Relaxed crystal structures

Mg2CdSe3 (Cc), relaxed in PBE0:
{"group": "Cc", "cell": {"a": 7.361, "b": 12.749, "c": 7.367, "beta": 109.5}, "sites": [["Mg", "4a", 0, 0.0829, 0], ["Mg", "4a", 0.0016, 0.2487, 0.5], ["Cd", "4a", 0.0015, 0.415, 0.0007], ["Se", "4a", 0.3709, 0.0873, 0.1185], ["Se", "4a", 0.3731, 0.2549, 0.6287], ["Se", "4a", 0.3845, 0.4168, 0.1289]]}
